Relaxed structures: P3121 Se(10-10) on Pnna BiNbO4(110)

3 cells of Se(10-10) on 1 of BiNbO4(110), with [0001] along [001]; the film is strained by +0.4% and −1.0% in the plane and +0.9% along its normal. The learned potential PET-MAD placed the film on the substrate, for up to three pairs of terminations. DFT then relaxed up to 6 Å on each side of the interface, with the rest of the substrate held and the rest of the film rigid, and the same atoms of each slab alone.

The interface (Bi16Nb16O64Se54), relaxed in r2SCAN+rVV10:
150
Lattice="4.9798 0 0 0 12.9813 0 0 0 57.6" pbc="T T F"
O 4.951 7.452 7.023
O 1.916 5.184 7.571
O 2.35 8.291 8.128
Nb 1.134 6.873 8.199
Bi 4.007 9.493 8.594
O 0.567 11.622 8.619
Bi 1.238 3.616 8.701
O 0.025 5.24 9.376
O 0.046 7.923 9.612
O 2.156 0.644 9.905
O 2.816 3.592 10.102
O 2.376 6.385 10.102
Nb 1.3 11.936 10.18
O 2.79 10.632 10.3
Nb 3.675 5.336 10.796
O 0.215 10.104 11.092
Bi 3.459 1.558 11.299
O 4.88 12.608 11.323
Bi 1.176 8.18 11.492
O 0.019 3.952 11.895
O 4.531 6.694 11.906
Nb 3.807 10.958 12.225
O 2.587 5.03 12.521
O 2.64 12.563 12.454
O 2.02 2.169 12.818
O 2.587 9.771 13.01
Nb 1.245 3.966 13.275
O 0.025 11.033 13.622
O 0.417 8.29 13.698
Bi 1.369 0.345 14.048
Bi 3.859 6.836 14.048
O 0.417 5.382 14.398
O 0.025 2.638 14.473
Nb 1.245 9.705 14.82
O 2.465 3.843 15.059
O 2.073 11.462 15.242
O 2.907 0.967 15.408
O 2.515 8.586 15.59
Nb 3.735 2.724 15.829
O 4.955 9.79 16.176
O 4.563 7.047 16.252
Bi 1.121 5.593 16.602
Bi 3.611 12.084 16.602
O 4.955 1.396 17.027
O 4.563 4.139 16.952
Nb 3.735 8.462 17.374
O 2.515 2.6 17.613
O 2.907 10.219 17.796
O 2.073 12.705 17.962
O 2.465 7.343 18.144
Nb 1.245 1.481 18.383
O 0.025 8.547 18.73
O 0.417 5.804 18.805
Bi 3.859 4.35 19.155
Bi 1.369 10.841 19.155
O 0.417 2.896 19.506
O 0.025 0.153 19.581
Nb 1.245 7.22 19.928
O 2.465 1.357 20.167
O 2.073 8.976 20.35
O 2.907 11.462 20.516
O 2.515 6.1 20.698
Nb 3.735 0.238 20.937
O 4.955 7.305 21.284
O 4.563 4.561 21.359
Bi 1.121 3.107 21.709
Bi 3.611 9.598 21.709
O 4.563 1.653 22.059
O 4.955 11.891 22.135
Nb 3.755 5.987 22.478
O 2.445 0.175 22.692
O 2.947 7.771 22.933
O 2.418 4.935 23.235
O 2.352 10.337 23.311
Nb 1.231 12.001 23.492
O 0.398 3.283 23.892
O 0.004 6.066 23.871
Bi 3.807 1.824 24.299
Bi 1.484 8.294 24.401
O 0.097 10.431 24.473
O 0.16 0.161 24.674
Nb 1.243 4.674 24.995
O 2.389 12.201 25.329
O 2.531 3.569 25.626
O 2.128 6.438 25.551
Nb 3.643 10.813 25.621
O 2.825 9.123 25.893
O 4.574 1.982 26.403
O 4.911 4.744 26.377
Bi 0.895 0.395 27.011
Bi 3.759 6.502 26.978
O 4.399 11.34 27.151
Nb 3.506 3.217 27.636
O 2.19 1.924 27.868
O 2.776 5.024 27.964
Se 1.132 9.37 28.579
O 4.551 3 29.026
Se 2.767 8.145 29.85
Se 0.546 0.932 30.066
Se 0.471 5.73 30.117
Se 4.514 9.682 30.281
Se 2.172 12.208 30.551
Se 2.029 4.078 30.767
Se 3.74 0.66 31.593
Se 3.715 5.422 31.723
Se 0.447 3.058 33.604
Se 0.462 7.405 33.636
Se 0.45 11.632 33.598
Se 2.108 1.584 34.469
Se 2.099 5.911 34.504
Se 2.145 10.215 34.465
Se 3.781 3.059 35.328
Se 3.781 7.386 35.328
Se 3.781 11.713 35.328
Se 0.454 0.891 37.37
Se 0.454 5.218 37.37
Se 0.454 9.546 37.37
Se 2.133 3.756 38.224
Se 2.133 8.084 38.224
Se 2.133 12.411 38.224
Se 3.781 0.895 39.094
Se 3.781 5.223 39.094
Se 3.781 9.55 39.094
Se 0.454 3.055 41.137
Se 0.454 7.382 41.137
Se 0.454 11.709 41.137
Se 2.133 1.593 41.99
Se 2.133 5.92 41.99
Se 2.133 10.247 41.99
Se 3.781 3.059 42.861
Se 3.781 7.386 42.861
Se 3.781 11.713 42.861
Se 0.454 0.891 44.903
Se 0.454 5.218 44.903
Se 0.454 9.546 44.903
Se 2.133 3.756 45.757
Se 2.133 8.084 45.757
Se 2.133 12.411 45.757
Se 3.799 0.873 46.62
Se 3.799 5.2 46.62
Se 3.799 9.528 46.62
Se 0.558 3.037 48.794
Se 0.558 7.364 48.794
Se 0.558 11.691 48.794
Se 2.204 1.589 49.712
Se 2.204 5.916 49.712
Se 2.204 10.243 49.712
Se 3.891 3.012 50.504
Se 3.891 7.339 50.504
Se 3.891 11.666 50.504

The strained slab of P3121 Se(10-10) alone (Se54), relaxed in r2SCAN+rVV10:
54
Lattice="4.9798 0 0 0 12.9813 0 0 0 34.56" pbc="T T F"
Se 0.369 0.874 6.924
Se 0.369 5.201 6.924
Se 0.369 9.528 6.924
Se 2.053 3.767 7.755
Se 2.053 8.094 7.755
Se 2.053 12.421 7.755
Se 3.724 0.898 8.639
Se 3.724 5.225 8.639
Se 3.724 9.552 8.639
Se 0.459 3.069 10.771
Se 0.459 7.396 10.771
Se 0.459 11.723 10.771
Se 2.126 1.602 11.632
Se 2.126 5.929 11.632
Se 2.126 10.256 11.632
Se 3.792 3.081 12.492
Se 3.792 7.408 12.492
Se 3.792 11.735 12.492
Se 0.465 0.914 14.535
Se 0.465 5.241 14.535
Se 0.465 9.568 14.535
Se 2.144 3.779 15.389
Se 2.144 8.106 15.389
Se 2.144 12.433 15.389
Se 3.792 0.918 16.259
Se 3.792 5.245 16.259
Se 3.792 9.572 16.259
Se 0.465 3.077 18.302
Se 0.465 7.404 18.302
Se 0.465 11.732 18.302
Se 2.144 1.615 19.155
Se 2.144 5.942 19.155
Se 2.144 10.27 19.155
Se 3.792 3.081 20.025
Se 3.792 7.408 20.025
Se 3.792 11.735 20.025
Se 0.465 0.914 22.068
Se 0.465 5.241 22.068
Se 0.465 9.568 22.068
Se 2.144 3.779 22.922
Se 2.144 8.106 22.922
Se 2.144 12.433 22.922
Se 3.81 0.896 23.784
Se 3.81 5.223 23.784
Se 3.81 9.55 23.784
Se 0.569 3.059 25.959
Se 0.569 7.386 25.959
Se 0.569 11.713 25.959
Se 2.215 1.611 26.877
Se 2.215 5.938 26.877
Se 2.215 10.265 26.877
Se 3.902 3.035 27.668
Se 3.902 7.362 27.668
Se 3.902 11.689 27.668

The interface (Bi16Nb16O64Se54), relaxed in r2SCAN+rVV10:
150
Lattice="4.9798 0 0 0 12.9813 0 0 0 57.6" pbc="T T F"
O 2.701 7.806 7.138
O 1.851 5.003 7.329
Nb 1.764 6.742 8.15
O 0.609 11.084 8.512
Bi 1.321 3.369 8.552
O 4.892 0.908 8.927
Bi 4.024 9.758 8.897
O 0.518 7.924 9.044
O 0.309 5.023 9.454
Nb 0.982 12.615 9.618
O 2.842 6.51 9.679
O 2.352 0.944 9.758
O 2.902 3.639 9.917
O 2.862 11.163 10.271
Nb 3.858 5.176 10.67
O 4.702 9.601 10.986
Bi 3.663 1.546 11.218
O 0.176 12.51 11.285
Bi 1.153 8.132 11.381
O 4.566 6.671 11.727
O 4.83 3.904 11.856
Nb 3.674 11.015 12.094
O 2.43 5.125 12.234
O 2.91 12.761 12.537
O 2.008 2.264 12.607
O 2.456 9.81 12.841
Nb 1.245 3.966 13.115
O 0.417 8.29 13.538
O 0.025 11.033 13.462
Bi 1.369 0.345 13.888
Bi 3.859 6.836 13.888
O 0.417 5.382 14.238
O 0.025 2.638 14.313
Nb 1.245 9.705 14.66
O 2.465 3.843 14.9
O 2.073 11.462 15.082
O 2.907 0.967 15.248
O 2.515 8.586 15.43
Nb 3.735 2.724 15.669
O 4.955 9.79 16.016
O 4.563 7.047 16.092
Bi 1.121 5.593 16.442
Bi 3.611 12.084 16.442
O 4.563 4.139 16.792
O 4.955 1.396 16.867
Nb 3.735 8.462 17.214
O 2.515 2.6 17.453
O 2.907 10.219 17.636
O 2.073 12.705 17.802
O 2.465 7.343 17.984
Nb 1.245 1.481 18.223
O 0.417 5.804 18.646
O 0.025 8.547 18.57
Bi 3.859 4.35 18.996
Bi 1.369 10.841 18.996
O 0.417 2.896 19.346
O 0.025 0.153 19.421
Nb 1.245 7.22 19.768
O 2.465 1.357 20.007
O 2.073 8.976 20.19
O 2.907 11.462 20.356
O 2.515 6.1 20.538
Nb 3.735 0.238 20.777
O 4.955 7.305 21.124
O 4.563 4.561 21.2
Bi 1.121 3.107 21.55
Bi 3.611 9.598 21.55
O 4.563 1.653 21.899
O 4.955 11.891 21.975
Nb 3.644 6.066 22.29
O 2.48 0.181 22.563
O 2.983 7.748 22.724
O 2.431 4.911 23.148
O 2.252 10.308 23.05
Nb 1.274 11.93 23.316
O 0.053 6.093 23.634
O 0.344 3.305 23.751
Bi 3.843 1.751 24.046
O 4.922 10.501 24.295
O 0.343 0.297 24.524
Bi 1.092 8.422 24.472
Nb 1.041 4.851 24.745
O 2.444 11.981 25.159
O 2.023 6.42 25.536
O 2.283 3.511 25.561
Nb 3.578 10.477 25.676
O 4.378 8.401 25.772
O 4.703 4.965 26.094
O 2.066 9.408 26.113
O 4.559 1.952 26.423
Bi 0.85 0.162 26.706
Bi 3.589 6.679 26.939
O 4.358 11.342 27.073
Nb 3.171 3.126 27.152
O 2.103 1.855 27.871
O 3.032 4.656 28.146
Se 0.537 9.014 29.025
Se 0.639 4.625 29.767
Se 0.261 0.83 29.886
Se 2.2 7.694 30.119
Se 1.901 12.069 30.123
Se 3.882 9.276 30.712
Se 2.318 3.429 30.929
Se 3.544 0.203 31.389
Se 3.978 5.014 31.454
Se 0.52 2.79 33.511
Se 0.527 7.255 33.515
Se 0.509 11.397 33.483
Se 2.181 5.739 34.297
Se 2.185 1.343 34.415
Se 2.213 10 34.354
Se 3.851 2.846 35.217
Se 3.851 7.173 35.217
Se 3.851 11.5 35.217
Se 0.524 0.678 37.26
Se 0.524 5.005 37.26
Se 0.524 9.332 37.26
Se 2.203 3.543 38.114
Se 2.203 7.87 38.114
Se 2.203 12.198 38.114
Se 3.851 0.682 38.984
Se 3.851 5.009 38.984
Se 3.851 9.336 38.984
Se 0.524 2.842 41.026
Se 0.524 7.169 41.026
Se 0.524 11.496 41.026
Se 2.203 1.38 41.88
Se 2.203 5.707 41.88
Se 2.203 10.034 41.88
Se 3.851 2.846 42.75
Se 3.851 7.173 42.75
Se 3.851 11.5 42.75
Se 0.524 0.678 44.793
Se 0.524 5.005 44.793
Se 0.524 9.332 44.793
Se 2.203 3.543 45.647
Se 2.203 7.87 45.647
Se 2.203 12.198 45.647
Se 3.869 0.66 46.509
Se 3.869 4.987 46.509
Se 3.869 9.315 46.509
Se 0.628 2.823 48.684
Se 0.628 7.15 48.684
Se 0.628 11.477 48.684
Se 2.274 1.376 49.602
Se 2.274 5.703 49.602
Se 2.274 10.03 49.602
Se 3.961 2.799 50.393
Se 3.961 7.126 50.393
Se 3.961 11.453 50.393
